Relaxed structures: TaMoO4

Films of TaMoO4 with (100) faces were cut to different thicknesses. Each has the bulk's composition, and bare surfaces. Indices refer to the conventional cell of the ordered crystal (I41md). On the tetragonal axes of the simpler crystal in which Mo and Ta aren't told apart, (100) is of the type {110}. The in-plane lattice was held at the bulk's, and all atoms relaxed.

TaMoO4 (I41md), relaxed in r2SCAN:
{"group": "I4_1md", "cell": {"a": 6.881, "c": 5.78}, "sites": [["Mo", "4a", 0, 0, 0.2098], ["O", "8b", 0, 0.2805, 0.2367], ["O", "8b", 0, 0.2952, 0.7428], ["Ta", "4a", 0, 0, 0.7478]]}

The (100) surface of TaMoO4 (I41md), 3.4 Å film, relaxed in r2SCAN:
12
Lattice="6.8806 0 0 0 5.7807 0 0 0 16.0065" pbc="T T F"
O 3.44 0.124 6.725
O 3.44 2.969 6.726
Mo 0 0.22 8.003
O 1.509 1.473 8.003
O 5.371 1.473 8.003
Mo 3.44 1.632 8.003
Ta 0 2.776 8.003
O 1.323 4.348 8.003
O 5.557 4.348 8.003
Ta 3.44 4.524 8.003
O 3.44 0.124 9.281
O 3.44 2.969 9.281

The (100) surface of TaMoO4 (I41md), 3.4 Å film, relaxed in PBEsol:
12
Lattice="6.87 0 0 0 5.7414 0 0 0 16.0065" pbc="T T F"
O 3.435 0.135 6.72
O 3.435 2.961 6.721
Mo 0 0.214 8.003
O 1.505 1.447 8.003
O 5.365 1.447 8.003
Mo 3.435 1.616 8.003
Ta 0 2.759 8.003
O 1.319 4.316 8.003
O 5.551 4.316 8.003
Ta 3.435 4.487 8.003
O 3.435 0.135 9.287
O 3.435 2.961 9.286

The (100) surface of TaMoO4 (I41md), 6.9 Å film, relaxed in r2SCAN:
24
Lattice="6.8806 0 0 0 5.7807 0 0 0 19.4408" pbc="T T F"
O 3.44 3.009 6.278
O 3.44 0.075 6.51
Ta 3.44 4.353 7.583
Mo 3.44 1.664 7.713
O 1.438 1.576 7.931
O 5.442 1.576 7.931
O 1.367 4.352 7.928
O 5.514 4.352 7.928
Mo 0 0.174 8.323
Ta 0 2.88 8.41
O 3.44 0.096 9.186
O 3.44 2.87 9.291
O 0 5.761 10.15
O 0 2.986 10.255
Ta 3.44 5.771 11.031
Mo 3.44 3.064 11.118
O 2.073 1.462 11.513
O 4.807 1.462 11.513
O 2.002 4.467 11.509
O 4.879 4.467 11.509
Mo 0 4.554 11.728
Ta 0 1.462 11.858
O 0 2.966 12.931
O 0 0.119 13.162

The (100) surface of TaMoO4 (I41md), 6.9 Å film, relaxed in PBEsol:
24
Lattice="6.87 0 0 0 5.7414 0 0 0 19.4408" pbc="T T F"
O 3.435 2.972 6.275
O 3.435 0.094 6.528
Ta 3.435 4.305 7.6
Mo 3.435 1.644 7.72
O 1.358 4.336 7.911
O 5.512 4.336 7.911
O 1.446 1.548 7.953
O 5.424 1.548 7.953
Mo 0 0.159 8.314
Ta 0 2.864 8.402
O 3.435 0.093 9.193
O 3.435 2.897 9.287
O 0 0.026 10.154
O 0 2.964 10.248
Ta 3.435 5.734 11.039
Mo 3.435 3.03 11.127
O 2.077 1.465 11.53
O 4.793 1.465 11.53
O 1.989 4.418 11.488
O 4.881 4.418 11.488
Mo 0 4.514 11.721
Ta 0 1.435 11.841
O 0 2.964 12.913
O 0 0.101 13.166

The (100) surface of TaMoO4 (I41md), 10.3 Å film, relaxed in r2SCAN:
36
Lattice="6.8806 0 0 0 5.7807 0 0 0 22.875" pbc="T T F"
O 3.44 0.139 6.679
O 3.44 3.009 6.674
O 1.358 4.341 7.86
O 5.523 4.341 7.86
Ta 3.44 4.495 7.853
Mo 0 0.208 8.01
O 1.506 1.518 7.955
O 5.375 1.518 7.955
Mo 3.44 1.63 7.978
Ta 0 2.842 8.212
O 3.44 0.042 9.382
O 3.44 2.966 9.417
O 0 0.098 9.891
O 0 2.925 10.065
Ta 0 1.338 11.438
O 2.025 1.478 11.438
O 4.856 1.478 11.438
Mo 3.44 3.109 11.438
O 1.928 4.433 11.438
O 4.952 4.433 11.438
Mo 0 4.569 11.438
Ta 3.44 5.738 11.438
O 0 2.925 12.81
O 0 0.098 12.984
O 3.44 0.042 13.493
O 3.44 2.966 13.458
Ta 0 2.842 14.663
Mo 0 0.208 14.865
O 1.506 1.518 14.92
O 5.375 1.518 14.92
Mo 3.44 1.63 14.898
O 1.358 4.341 15.015
O 5.523 4.341 15.015
Ta 3.44 4.495 15.022
O 3.44 0.139 16.196
O 3.44 3.009 16.201
